Relaxed surfaces of Ba2ZnSe3 (Pnma)

Miller indices refer to the conventional cell with roughly a = 9.2 Å, b = 4.4 Å, c = 17.8 Å. A slab's termination, or an adsorbate's site, needn't be the most stable one. Unless it was free, the lattice is the bulk crystal's, which may come from another functional.

A (213) slab (48 Ba, 72 Se and 24 Zn atoms), relaxed in r2SCAN+rVV10 with the first 58 atoms held:
144
Lattice="12.6758 0 0 -3.4761 20.0556 0 0 0 36.9313" pbc="T T F"
Se 4.548 1.903 15.085
Se 9.42 17.886 15.104
Zn -0.337 5.898 15.348
Se 3.082 18.607 15.491
Ba -0.178 18.878 15.537
Ba 8.968 7.179 15.815
Se 5.708 7.451 15.861
Zn 12.603 0.104 16.005
Se -0.629 8.172 16.249
Se 7.718 4.099 16.268
Ba 2.63 8.36 16.45
Se 4.447 11.18 16.481
Ba 2.192 3.312 16.736
Ba 6.803 13.335 16.746
Se 8.391 10.339 16.88
Zn -0.278 15.102 16.88
Se 10.213 0.272 16.952
Se 11.662 4.23 17.19
Zn 6.001 9.456 17.262
Se 10.009 14.219 17.262
Ba 7.008 1.19 17.406
Ba -1.08 11.223 17.396
Se 1.277 13.377 17.661
Ba 3.093 16.198 17.692
Se 1.481 0.403 17.874
Se 6.353 16.386 17.893
Zn 9.273 4.397 18.137
Se 0.015 17.107 18.281
Ba 9.431 17.378 18.327
Ba 5.902 5.679 18.605
Se 2.642 5.95 18.651
Zn 6.06 18.659 18.794
Se 8.98 6.671 19.038
Se 4.652 2.599 19.057
Ba -0.436 6.859 19.239
Se 1.38 9.679 19.27
Ba 11.801 1.812 19.526
Ba 3.737 11.834 19.536
Se 5.324 8.838 19.669
Zn 9.331 13.601 19.669
Se 3.671 18.827 19.741
Se 8.596 2.729 19.979
Zn 2.935 7.955 20.051
Se 6.942 12.718 20.051
Ba 8.53 9.722 20.185
Ba 0.465 19.744 20.195
Se -1.79 11.877 20.451
Ba 0.027 14.697 20.481
Se 3.286 14.885 20.682
Se 7.615 18.957 20.663
Zn 6.206 2.897 20.926
Se 9.624 15.606 21.07
Ba 6.364 15.877 21.116
Ba 2.835 4.178 21.394
Se -0.425 4.45 21.44
Zn 2.994 17.159 21.583
Se 1.585 1.098 21.846
Se 5.913 5.171 21.828
Se 4.339 8.452 8.038
Ba 3.883 5.78 9.437
Zn 5.397 8.936 10.028
Ba 2.342 10.29 10.078
Se -0.81 10.544 10.172
Se 5.683 11.196 10.65
Se 1.3 7.028 10.682
Se -2.039 14.372 10.878
Ba 8.963 11.534 11.011
Zn -0.349 12.673 11.084
Se 1.974 13.362 11.321
Ba 0.456 16.171 11.295
Se 3.748 3.153 11.503
Se 3.406 17.245 11.748
Se 5.229 7.226 11.843
Ba 5.144 14.205 11.843
Zn 5.63 18.126 11.77
Se 7.373 16.576 11.859
Ba 0.754 4.314 12.109
Ba 9.138 19.204 12.236
Se -0.333 19.278 12.239
Se 9.475 0.302 12.534
Zn 2.809 7.439 12.541
Ba 6.172 0.238 12.679
Ba -0.706 8.741 12.888
Se 8.77 9.023 13.073
Zn 2.991 1.539 13.154
Se 2.44 9.676 13.377
Se 10.841 5.532 13.476
Ba 5.748 9.935 13.673
Se 7.53 12.771 13.717
Ba 5.236 4.875 13.981
Ba 9.963 14.761 13.967
Zn 2.802 16.571 14.134
Se 0.597 1.723 14.158
Se -1.272 11.828 14.18
Se 2.129 5.752 14.521
Zn 9.121 10.953 14.505
Se 0.431 15.75 14.503
Ba 1.912 12.677 14.551
Ba 10.2 2.703 14.726
Se 4.364 14.872 14.87
Ba 6.163 17.69 14.984
Ba 9.17 5.367 21.948
Se 10.969 8.184 22.062
Ba 8.609 0.298 22.205
Se 2.226 7.307 22.428
Ba 0.745 10.38 22.38
Zn 6.212 12.104 22.426
Se 0.528 17.305 22.41
Se 5.536 1.278 22.774
Zn -0.145 6.485 22.797
Se 3.929 11.229 22.751
Ba 5.369 8.295 22.964
Ba -2.579 18.182 22.95
Se 7.803 10.285 23.214
Ba 9.585 13.122 23.258
Se 4.492 17.525 23.456
Se 0.217 13.381 23.555
Zn 3.143 1.462 23.777
Se 6.563 14.033 23.858
Ba 3.363 14.316 24.043
Ba -0.039 2.764 24.252
Se 9.334 2.7 24.397
Zn -0.152 15.618 24.391
Se 2.99 3.779 24.693
Ba 6.195 3.852 24.695
Ba 1.903 18.743 24.822
Se 7.959 6.48 25.072
Ba 10.189 8.852 25.088
Se -2.572 15.831 25.089
Zn 9.702 4.931 25.162
Se -0.749 5.812 25.183
Se -1.091 19.904 25.428
Ba 2.201 6.886 25.636
Se 0.683 9.695 25.61
Zn 3.006 10.383 25.847
Ba 6.37 11.523 25.92
Se 4.696 8.684 26.053
Se 1.357 16.028 26.25
Se 9.649 11.861 26.281
Se 3.467 12.513 26.759
Ba 0.315 12.767 26.853
Zn 9.936 14.121 26.904
Ba -1.226 17.277 27.495
Se -1.682 14.605 28.894

A (011) slab (24 Ba, 36 Se and 12 Zn atoms), relaxed in r2SCAN+rVV10:
72
Lattice="9.1068 0 0 0 18.2037 0 0 0 28.9565" pbc="T T F"
Ba 0.614 4.618 8.168
Ba 3.94 13.72 8.168
Se 8.899 7.625 8.739
Se 4.761 16.727 8.739
Se 1.19 1.522 9.09
Se 3.364 10.624 9.09
Ba 6.876 0.879 9.462
Ba 6.784 9.981 9.462
Se 7.301 4.09 10.007
Se 6.359 13.192 10.007
Zn 3.021 2.559 10.168
Zn 1.532 11.661 10.168
Se 2.867 4.919 10.25
Se 1.687 14.021 10.25
Zn 7.601 6.51 10.447
Zn 6.059 15.612 10.447
Ba 2.251 8.11 10.859
Ba 2.302 17.212 10.859
Se 5.594 7.683 11.106
Se 8.066 16.785 11.106
Se 4.5 1.463 11.733
Se 0.053 10.565 11.733
Ba 0.539 3.421 12.25
Ba 4.015 12.523 12.25
Ba 5.259 4.714 12.464
Ba 8.401 13.816 12.464
Se 8.946 6.517 12.962
Se 4.714 15.619 12.962
Se 1.12 0.443 13.586
Se 3.433 9.545 13.586
Ba 6.862 8.991 13.748
Ba 6.798 18.092 13.748
Zn 3.263 1.515 14.027
Zn 1.29 10.617 14.027
Se 7.348 3.069 14.441
Se 6.312 12.171 14.441
Se 2.795 3.897 14.516
Se 1.758 12.999 14.516
Zn 7.817 5.451 14.93
Zn 5.843 14.553 14.93
Ba 2.244 7.078 15.209
Ba 2.309 16.18 15.209
Se 5.673 6.523 15.371
Se 7.987 15.625 15.371
Se 4.393 0.449 15.995
Se 0.161 9.551 15.995
Ba 0.706 2.253 16.493
Ba 3.847 11.355 16.493
Ba 5.092 3.545 16.707
Ba 8.568 12.647 16.707
Se 9.053 5.504 17.224
Se 4.607 14.606 17.224
Se 3.512 8.385 17.851
Se 1.041 17.487 17.851
Ba 6.856 7.959 18.097
Ba 6.805 17.06 18.097
Zn 3.048 0.457 18.509
Zn 1.506 9.559 18.509
Se 7.42 2.047 18.706
Se 6.24 11.149 18.706
Zn 7.574 4.407 18.789
Zn 6.086 13.509 18.789
Se 2.747 2.876 18.949
Se 1.806 11.978 18.949
Ba 2.323 6.087 19.494
Ba 2.23 15.189 19.494
Se 5.743 5.444 19.867
Se 7.917 14.546 19.867
Se 0.208 8.444 20.218
Se 4.346 17.545 20.218
Ba 5.167 2.349 20.788
Ba 8.493 11.451 20.788
